Relaxed crystal structures

Nb2O5 (Pnma), relaxed in r2SCAN:
{"group": "Pnma", "cell": {"a": 10.33, "b": 3.803, "c": 10.041}, "sites": [["Nb", "4c", 0.3795, 0.25, 0.5644], ["Nb", "4c", 0.0855, 0.25, 0.608], ["O", "4c", 0.2455, 0.25, 0.7], ["O", "4c", 0.9892, 0.25, 0.7555], ["O", "4c", 0.2433, 0.25, 0.4544], ["O", "4c", 0.5663, 0.25, 0.4573], ["O", "4c", 0.9417, 0.25, 0.4439]]}

VMoO5 (Pnma), relaxed in r2SCAN:
{"group": "Pnma", "cell": {"a": 10.489, "b": 3.698, "c": 9.538}, "sites": [["Mo", "4c", 0.37, 0.25, 0.5336], ["V", "4c", 0.0521, 0.25, 0.6094], ["O", "4c", 0.2294, 0.25, 0.638], ["O", "4c", 0.977, 0.25, 0.7583], ["O", "4c", 0.3065, 0.25, 0.3728], ["O", "4c", 0.5707, 0.25, 0.459], ["O", "4c", 0.9392, 0.25, 0.4534]]}

VWO5 (Pnma), relaxed in r2SCAN:
{"group": "Pnma", "cell": {"a": 10.672, "b": 3.701, "c": 9.437}, "sites": [["W", "4c", 0.3709, 0.25, 0.5385], ["V", "4c", 0.049, 0.25, 0.6108], ["O", "4c", 0.2287, 0.25, 0.634], ["O", "4c", 0.9718, 0.25, 0.7619], ["O", "4c", 0.3154, 0.25, 0.3696], ["O", "4c", 0.572, 0.25, 0.4593], ["O", "4c", 0.9403, 0.25, 0.4528]]}

VMoO5 (Pnma), relaxed in r2SCANh:
{"group": "Pnma", "cell": {"a": 10.607, "b": 3.667, "c": 9.496}, "sites": [["Mo", "4c", 0.3698, 0.25, 0.538], ["V", "4c", 0.0502, 0.25, 0.6098], ["O", "4c", 0.2319, 0.25, 0.6376], ["O", "4c", 0.9765, 0.25, 0.7598], ["O", "4c", 0.3112, 0.25, 0.3752], ["O", "4c", 0.5713, 0.25, 0.4579], ["O", "4c", 0.9361, 0.25, 0.4563]]}

V2O5 (Pnma), relaxed in r2SCAN:
{"group": "Pnma", "cell": {"a": 10.176, "b": 3.588, "c": 10.102}, "sites": [["V", "4c", 0.1154, 0.25, 0.1656], ["V", "4c", 0.7012, 0.25, -0.0041], ["O", "4c", 0.8403, 0.25, 0.8599], ["O", "4c", 0.9622, 0.25, 0.1408], ["O", "4c", 0.2371, 0.25, 1.0111], ["O", "4c", 0.1517, 0.25, 0.336], ["O", "4c", 0.5721, 0.25, 0.9118]]}

VMoO5 (Pnma), relaxed in r2SCAN:
{"group": "Pnma", "cell": {"a": 9.692, "b": 3.765, "c": 10.205}, "sites": [["V", "4c", 0.0955, 0.25, 0.157], ["Mo", "4c", 0.7144, 0.25, 0.0064], ["O", "4c", 0.8578, 0.25, 0.8654], ["O", "4c", 0.9314, 0.25, 0.1362], ["O", "4c", 0.2259, 0.25, 0.0038], ["O", "4c", 0.1454, 0.25, 0.3276], ["O", "4c", 0.5708, 0.25, 0.9163]]}

V2O5 (Pnma), relaxed in r2SCAN:
{"group": "Pnma", "cell": {"a": 11.19, "b": 3.441, "c": 9.304}, "sites": [["V", "4c", 0.8217, 0.25, 0.9975], ["V", "4c", 0.0706, 0.25, 0.2713], ["O", "4c", 0.9361, 0.25, 0.1016], ["O", "4c", 0.9642, 0.25, 0.3808], ["O", "4c", 0.1989, 0.25, 0.3872], ["O", "4c", 0.9107, 0.25, 0.7964], ["O", "4c", 0.1959, 0.25, 0.0668]]}

NbVO5 (Pnma), relaxed in r2SCAN:
{"group": "Pnma", "cell": {"a": 10.336, "b": 3.721, "c": 9.904}, "sites": [["Nb", "4c", 0.3675, 0.25, 0.5299], ["V", "4c", 0.0535, 0.25, 0.6095], ["O", "4c", 0.2159, 0.25, 0.6491], ["O", "4c", 0.9735, 0.25, 0.7475], ["O", "4c", 0.2842, 0.25, 0.3815], ["O", "4c", 0.5695, 0.25, 0.4582], ["O", "4c", 0.9535, 0.25, 0.4436]]}

Ta2O5 (Pnma), relaxed in r2SCAN:
{"group": "Pnma", "cell": {"a": 6.814, "b": 3.766, "c": 15.22}, "sites": [["Ta", "4c", 0.48, 0.25, 0.837], ["Ta", "4c", 0.9447, 0.25, 0.9115], ["O", "4c", 0.9033, 0.25, 0.791], ["O", "4c", 0.6716, 0.25, 0.9321], ["O", "4c", 0.2402, 0.25, 0.8881], ["O", "4c", 0.0233, 0.25, 0.053], ["O", "4c", 0.4674, 0.25, 0.1809]]}

V2O5 (Pnma), relaxed in r2SCAN:
{"group": "Pnma", "cell": {"a": 7.094, "b": 3.457, "c": 14.03}, "sites": [["V", "4c", 0.489, 0.25, 0.831], ["V", "4c", 0.9009, 0.25, 0.9206], ["O", "4c", 0.9168, 0.25, 0.8022], ["O", "4c", 0.6698, 0.25, 0.9383], ["O", "4c", 0.2918, 0.25, 0.8825], ["O", "4c", 0.0202, 0.25, 0.0543], ["O", "4c", 0.4434, 0.25, 0.1869]]}

VMoO5 (Pnma), relaxed in r2SCAN:
{"group": "Pnma", "cell": {"a": 7.16, "b": 3.631, "c": 13.874}, "sites": [["Mo", "4c", 0.4852, 0.25, 0.829], ["V", "4c", 0.9043, 0.25, 0.9296], ["O", "4c", 0.918, 0.25, 0.7995], ["O", "4c", 0.6728, 0.25, 0.9418], ["O", "4c", 0.2774, 0.25, 0.8847], ["O", "4c", 0.0226, 0.25, 0.0553], ["O", "4c", 0.4411, 0.25, 0.1806]]}

Nb2O5 (Pnma), relaxed in r2SCAN:
{"group": "Pnma", "cell": {"a": 6.862, "b": 3.752, "c": 15.197}, "sites": [["Nb", "4c", 0.4718, 0.25, 0.8376], ["Nb", "4c", 0.9322, 0.25, 0.912], ["O", "4c", 0.8965, 0.25, 0.7921], ["O", "4c", 0.6651, 0.25, 0.9342], ["O", "4c", 0.2363, 0.25, 0.8869], ["O", "4c", 0.0267, 0.25, 0.0532], ["O", "4c", 0.4709, 0.25, 0.1808]]}

Nb2O5 (C2/m), relaxed in r2SCAN:
{"group": "C2/m", "cell": {"a": 15.825, "b": 3.817, "c": 6.635, "beta": 107.13}, "sites": [["Nb", "4i", 0.0931, 0, 0.3949], ["Nb", "4i", 0.1611, 0, 0.8893], ["O", "4i", 0.0483, 0, 0.7003], ["O", "4i", 0.1226, 0, 0.1384], ["O", "4i", 0.1958, 0, 0.6228], ["O", "4i", 0.3032, 0, 0.0665], ["O", "4i", 0.4243, 0, 0.6076]]}
